Relaxed structures: Fm-3m KCl(110) on Pnma LaGaO3(001)

3 cells of KCl(110) on 2 of LaGaO3(001), with [1-1-2] along [010]; the film is strained by +1.7% and +1.6% in the plane and −1.1% along its normal. The learned potential PET-MAD placed the film on the substrate, for up to three pairs of terminations. DFT then relaxed up to 6 Å on each side of the interface, with the rest of the substrate held and the rest of the film rigid, and the same atoms of each slab alone.

The interface (27 Cl, 28 Ga, 27 K, 28 La and 84 O atoms), relaxed in r2SCAN+rVV10:
194
Lattice="0 7.7711 0 -10.9816 0 0 0 0 51.2" pbc="T T F"
O -6.434 0.043 6.67
O -0.944 0.043 6.67
O -6.437 3.844 6.67
O -0.946 3.844 6.67
O -8.493 5.83 7.279
O -3.003 5.83 7.279
La -10.934 1.947 7.589
La -5.444 1.947 7.589
La -5.505 5.832 7.593
La -0.015 5.832 7.593
O -8.355 1.942 7.734
O -2.864 1.942 7.734
Ga -8.038 3.956 7.675
Ga -2.547 3.956 7.675
Ga -8.037 7.705 7.675
Ga -2.547 7.705 7.675
O -9.702 4.029 8.827
O -4.211 4.029 8.827
O -9.701 7.627 8.83
O -4.21 7.627 8.83
O -7.033 4.169 9.277
O -1.542 4.169 9.277
O -7.03 7.482 9.275
O -1.54 7.482 9.275
O -5.61 1.943 10.003
O -0.119 1.943 10.003
Ga -10.97 0.014 10.389
Ga -5.479 0.014 10.389
La -8.16 1.944 10.357
La -2.669 1.944 10.357
Ga -10.97 3.873 10.39
Ga -5.479 3.873 10.39
La -8.378 5.829 10.372
La -2.887 5.829 10.372
O -10.856 5.828 10.731
O -5.366 5.828 10.731
O -9.472 0.305 11.629
O -3.981 0.305 11.629
O -9.472 3.58 11.629
O -3.981 3.58 11.629
O -6.717 0.287 11.916
O -1.226 0.287 11.916
O -6.717 3.599 11.916
O -1.226 3.599 11.916
O -8.187 5.828 12.767
O -2.696 5.828 12.767
Ga -8.236 0 13.149
Ga -2.745 0 13.149
La -10.86 1.943 13.121
La -5.369 1.943 13.121
Ga -8.236 3.886 13.149
Ga -2.745 3.886 13.149
La -5.613 5.828 13.177
La -0.122 5.828 13.177
O -8.286 1.943 13.531
O -2.795 1.943 13.531
O -9.755 4.173 14.382
O -4.265 4.173 14.382
O -9.755 7.484 14.382
O -4.265 7.484 14.382
O -7.01 4.173 14.671
O -1.519 4.173 14.671
O -7.01 7.484 14.671
O -1.519 7.484 14.671
O -5.54 1.943 15.523
O -0.05 1.943 15.523
Ga -5.491 0 15.904
Ga 0 0 15.904
La -8.114 1.943 15.932
La -2.624 1.943 15.932
Ga -5.491 3.886 15.904
Ga 0 3.886 15.904
La -8.358 5.828 15.876
La -2.867 5.828 15.876
O -10.932 5.828 16.286
O -5.441 5.828 16.286
O -9.462 0.287 17.137
O -3.971 0.287 17.137
O -9.462 3.599 17.137
O -3.971 3.599 17.137
O -6.717 0.287 17.426
O -1.226 0.287 17.426
O -6.717 3.599 17.426
O -1.226 3.599 17.426
O -8.187 5.828 18.278
O -2.696 5.828 18.278
La -10.86 1.943 18.631
La -5.369 1.943 18.631
Ga -8.236 0 18.659
Ga -2.745 0 18.659
Ga -8.236 3.886 18.659
Ga -2.745 3.886 18.659
La -5.613 5.828 18.688
La -0.122 5.828 18.688
O -8.286 1.943 19.041
O -2.795 1.943 19.041
O -9.785 4.146 19.845
O -4.273 4.143 19.877
O -9.768 7.513 19.871
O -4.289 7.51 19.859
O -7.005 4.192 20.189
O -1.535 4.159 20.208
O -7.006 7.475 20.184
O -1.533 7.493 20.209
O -0.088 1.939 21.057
O -5.644 1.95 21.116
Ga -0.01 0.002 21.435
La -8.142 1.912 21.407
La -2.561 1.967 21.417
Ga -5.491 3.91 21.413
Ga -0.009 3.879 21.411
La -8.319 5.84 21.429
La -2.849 5.827 21.424
Ga -5.498 7.746 21.405
O -10.922 5.825 21.751
O -5.347 5.825 21.809
O -9.42 0.224 22.526
O -3.935 0.334 22.515
O -9.415 3.651 22.476
O -3.934 3.558 22.572
O -6.732 0.123 22.983
O -6.744 3.752 22.994
O -1.228 0.195 23.052
O -1.217 3.689 23.055
O -2.733 5.832 23.924
La -5.488 1.927 24.031
Ga -8.374 3.838 24.022
O -8.117 5.841 23.959
Ga -8.436 0.009 24.146
Ga -2.884 0.096 24.082
La -0.081 5.768 24.133
Ga -2.913 3.834 24.203
La -5.494 5.873 24.308
O -8.044 1.907 24.468
La -10.942 1.978 24.518
O -2.463 1.953 24.663
O -9.843 4.004 25.145
O -4.395 0.036 25.177
O -4.578 3.875 25.178
O -10.06 7.609 25.153
Cl -1.704 4.489 26.634
Cl -6.753 6.739 26.928
K -3.781 2.044 27.067
K -8.349 4.197 27.307
Cl -10.148 1.869 27.548
K -0.375 7.047 27.511
K -4.455 5.795 28.908
Cl -6.057 3.075 29.168
K -7.989 0.536 29.262
Cl -2.509 0.495 29.367
K -0.763 3.232 29.513
Cl -9.792 5.675 29.588
Cl -2.648 4.503 31.447
Cl -6.133 7.005 31.42
Cl -9.811 1.847 31.544
K -4.366 1.828 31.477
K -7.889 4.388 31.509
K -0.695 7.04 31.573
K -7.999 0.548 33.681
Cl -2.508 0.548 33.681
Cl -6.168 3.139 33.681
K -0.678 3.139 33.681
Cl -9.829 5.729 33.681
K -4.338 5.729 33.681
Cl -9.829 1.843 35.862
K -4.338 1.843 35.862
K -7.999 4.434 35.862
Cl -2.508 4.434 35.862
Cl -6.168 7.024 35.862
K -0.678 7.024 35.862
K -7.999 0.548 38.044
Cl -2.508 0.548 38.044
Cl -6.168 3.139 38.044
K -0.678 3.139 38.044
Cl -9.829 5.729 38.044
K -4.338 5.729 38.044
Cl -9.829 1.843 40.226
K -4.338 1.843 40.226
K -7.999 4.434 40.226
Cl -2.508 4.434 40.226
Cl -6.168 7.024 40.226
K -0.678 7.024 40.226
K -7.993 0.553 42.446
Cl -2.508 0.552 42.439
Cl -6.169 3.143 42.439
K -0.672 3.143 42.446
Cl -9.829 5.733 42.439
K -4.333 5.734 42.446
Cl -9.828 1.84 44.536
K -4.342 1.845 44.485
K -8.003 4.435 44.485
Cl -2.507 4.43 44.536
Cl -6.168 7.021 44.536
K -0.682 7.026 44.485

The strained slab of Fm-3m KCl(110) alone (27 Cl and 27 K atoms), relaxed in r2SCAN+rVV10:
54
Lattice="0 7.7711 0 -10.9816 0 0 0 0 30.72" pbc="T T F"
Cl -9.826 1.84 6.689
K -4.34 1.843 6.749
K -8 4.434 6.749
Cl -2.505 4.43 6.689
Cl -6.166 7.02 6.689
K -0.679 7.024 6.749
K -7.994 0.549 8.778
Cl -2.507 0.55 8.803
Cl -6.168 3.141 8.803
K -0.673 3.139 8.778
Cl -9.828 5.731 8.803
K -4.334 5.729 8.778
Cl -9.826 1.844 11
K -4.335 1.844 11.013
K -7.995 4.434 11.013
Cl -2.505 4.434 11
Cl -6.166 7.025 11
K -0.674 7.025 11.013
K -7.996 0.548 13.176
Cl -2.505 0.548 13.176
Cl -6.165 3.138 13.176
K -0.675 3.138 13.176
Cl -9.826 5.729 13.176
K -4.335 5.729 13.176
Cl -9.826 1.843 15.358
K -4.335 1.843 15.358
K -7.996 4.433 15.358
Cl -2.505 4.433 15.358
Cl -6.165 7.024 15.358
K -0.675 7.024 15.358
K -7.996 0.548 17.54
Cl -2.505 0.548 17.54
Cl -6.165 3.138 17.54
K -0.675 3.138 17.54
Cl -9.826 5.729 17.54
K -4.335 5.729 17.54
Cl -9.826 1.843 19.721
K -4.335 1.843 19.721
K -7.996 4.433 19.721
Cl -2.505 4.433 19.721
Cl -6.165 7.024 19.721
K -0.675 7.024 19.721
K -7.99 0.552 21.942
Cl -2.505 0.552 21.935
Cl -6.165 3.142 21.935
K -0.669 3.143 21.942
Cl -9.826 5.733 21.935
K -4.33 5.733 21.942
Cl -9.825 1.839 24.031
K -4.339 1.845 23.981
K -8 4.435 23.981
Cl -2.504 4.43 24.031
Cl -6.165 7.02 24.031
K -0.679 7.025 23.981

The interface (27 Cl, 28 Ga, 27 K, 28 La and 84 O atoms), relaxed in r2SCAN+rVV10:
194
Lattice="0 7.7711 0 -10.9816 0 0 0 0 51.2" pbc="T T F"
O -10.277 3.737 6.702
O -4.787 3.737 6.702
O -6.594 7.751 6.676
O -1.103 7.751 6.676
O -8.108 5.605 7.362
O -2.617 5.605 7.362
La -5.613 1.809 7.719
La -0.122 1.809 7.719
Ga -8.649 3.85 7.664
Ga -3.159 3.85 7.664
La -5.672 5.69 7.665
La -0.182 5.69 7.665
Ga -8.094 7.601 7.729
Ga -2.603 7.601 7.729
O -8.163 2.04 7.864
O -2.672 2.04 7.864
O -9.76 7.546 8.574
O -4.269 7.546 8.574
O -6.809 4.099 9.215
O -1.318 4.099 9.215
O -9.505 4.109 9.313
O -4.014 4.109 9.313
O -7.077 7.564 9.373
O -1.586 7.564 9.373
O -10.963 1.887 10.139
O -5.472 1.887 10.139
La -8.169 2.017 10.451
La -2.679 2.017 10.451
Ga -10.956 3.872 10.53
Ga -5.465 3.872 10.53
La -8.283 5.786 10.49
La -2.793 5.786 10.49
Ga -5.52 0.005 10.559
Ga -0.029 0.005 10.559
O -10.886 5.875 10.855
O -5.395 5.875 10.855
O -9.423 0.274 11.684
O -3.932 0.274 11.684
O -9.508 3.578 11.851
O -4.018 3.578 11.851
O -6.717 0.287 12.042
O -1.226 0.287 12.042
O -6.717 3.599 12.042
O -1.226 3.599 12.042
O -8.187 5.828 12.894
O -2.696 5.828 12.894
La -10.86 1.943 13.247
La -5.369 1.943 13.247
Ga -8.236 0 13.276
Ga -2.745 0 13.276
Ga -8.236 3.886 13.276
Ga -2.745 3.886 13.276
La -5.613 5.828 13.304
La -0.122 5.828 13.304
O -8.286 1.943 13.657
O -2.795 1.943 13.657
O -9.755 4.173 14.509
O -4.265 4.173 14.509
O -9.755 7.484 14.509
O -4.265 7.484 14.509
O -7.01 4.173 14.797
O -1.519 4.173 14.797
O -7.01 7.484 14.797
O -1.519 7.484 14.797
O -5.54 1.943 15.649
O -0.05 1.943 15.649
Ga -5.491 0 16.031
Ga 0 0 16.031
Ga -5.491 3.886 16.031
Ga 0 3.886 16.031
La -8.358 5.828 16.003
La -2.867 5.828 16.003
La -8.114 1.943 16.059
La -2.624 1.943 16.059
O -10.932 5.828 16.412
O -5.441 5.828 16.412
O -9.462 0.287 17.264
O -3.971 0.287 17.264
O -9.462 3.599 17.264
O -3.971 3.599 17.264
O -6.717 0.287 17.553
O -1.226 0.287 17.553
O -6.717 3.599 17.553
O -1.226 3.599 17.553
O -8.187 5.828 18.404
O -2.696 5.828 18.404
Ga -8.236 0 18.786
Ga -2.745 0 18.786
La -10.86 1.943 18.758
La -5.369 1.943 18.758
Ga -8.236 3.886 18.786
Ga -2.745 3.886 18.786
La -5.613 5.828 18.814
La -0.122 5.828 18.814
O -8.286 1.943 19.168
O -2.795 1.943 19.168
O -9.803 7.565 19.947
O -4.324 7.476 19.953
O -9.648 4.096 20.118
O -4.167 4.157 20.149
O -6.887 4.218 20.173
O -1.423 4.18 20.181
O -7.074 7.52 20.4
O -1.583 7.502 20.369
O -5.53 1.897 21.24
O -0.104 1.925 21.238
Ga -0.009 0.004 21.512
La -8.25 1.915 21.523
Ga -5.527 3.925 21.549
Ga -0.016 3.888 21.539
Ga -5.466 7.745 21.495
La -2.681 2.04 21.581
La -8.29 5.769 21.59
La -2.818 5.769 21.623
O -10.899 5.859 21.761
O -5.562 5.887 22.008
O -3.928 0.222 22.639
O -9.398 0.18 22.676
O -7.01 3.534 22.697
O -1.51 3.843 22.755
O -9.706 3.659 22.983
O -4.201 3.753 22.961
O -1.222 0.128 23.254
O -6.746 0.231 23.542
O -8.281 5.691 24.098
La -10.872 5.854 24.149
Ga -2.895 0.087 24.217
La -5.308 2.072 24.221
O -2.778 5.834 24.219
Ga -8.001 3.8 24.252
Ga -8.42 0.125 24.405
O -2.699 2.067 24.434
La -10.962 1.941 24.457
Ga -2.395 3.95 24.468
La -5.521 5.927 24.526
O -8.546 2.089 24.835
O -6.418 3.868 25.308
O -9.997 7.606 25.318
O -4.309 0.068 25.432
O -0.728 4.083 25.384
Cl -3.777 4.147 26.818
Cl -7.206 6.937 26.934
K -9.498 4.051 27.24
K -2.247 6.767 27.233
Cl -0.5 1.556 27.393
K -5.622 1.673 27.469
K -9.364 0.243 29.064
K -5.729 5.473 29.202
Cl -0.258 5.497 29.316
Cl -7.594 2.922 29.375
K -2.131 2.964 29.351
Cl -3.915 0.28 29.484
Cl -7.584 6.772 31.412
Cl -0.228 1.611 31.48
K -9.426 4.198 31.506
Cl -3.961 4.214 31.469
K -2.035 6.806 31.523
K -5.785 1.588 31.554
K -9.412 0.313 33.665
Cl -3.921 0.313 33.665
Cl -7.581 2.903 33.665
K -2.09 2.903 33.665
K -5.751 5.493 33.665
Cl -0.26 5.493 33.665
K -5.751 1.608 35.847
Cl -0.26 1.608 35.847
K -9.412 4.198 35.847
Cl -3.921 4.198 35.847
Cl -7.581 6.789 35.847
K -2.09 6.789 35.847
K -9.412 0.313 38.029
Cl -3.921 0.313 38.029
Cl -7.581 2.903 38.029
K -2.09 2.903 38.029
K -5.751 5.493 38.029
Cl -0.26 5.493 38.029
K -5.751 1.608 40.21
Cl -0.26 1.608 40.21
K -9.412 4.198 40.21
Cl -3.921 4.198 40.21
Cl -7.581 6.789 40.21
K -2.09 6.789 40.21
K -9.406 0.317 42.43
Cl -3.921 0.317 42.424
Cl -7.581 2.907 42.424
K -2.085 2.908 42.43
K -5.746 5.498 42.43
Cl -0.26 5.498 42.424
K -5.755 1.609 44.47
Cl -0.26 1.604 44.52
K -9.416 4.2 44.47
Cl -3.92 4.194 44.52
Cl -7.581 6.785 44.52
K -2.095 6.79 44.47
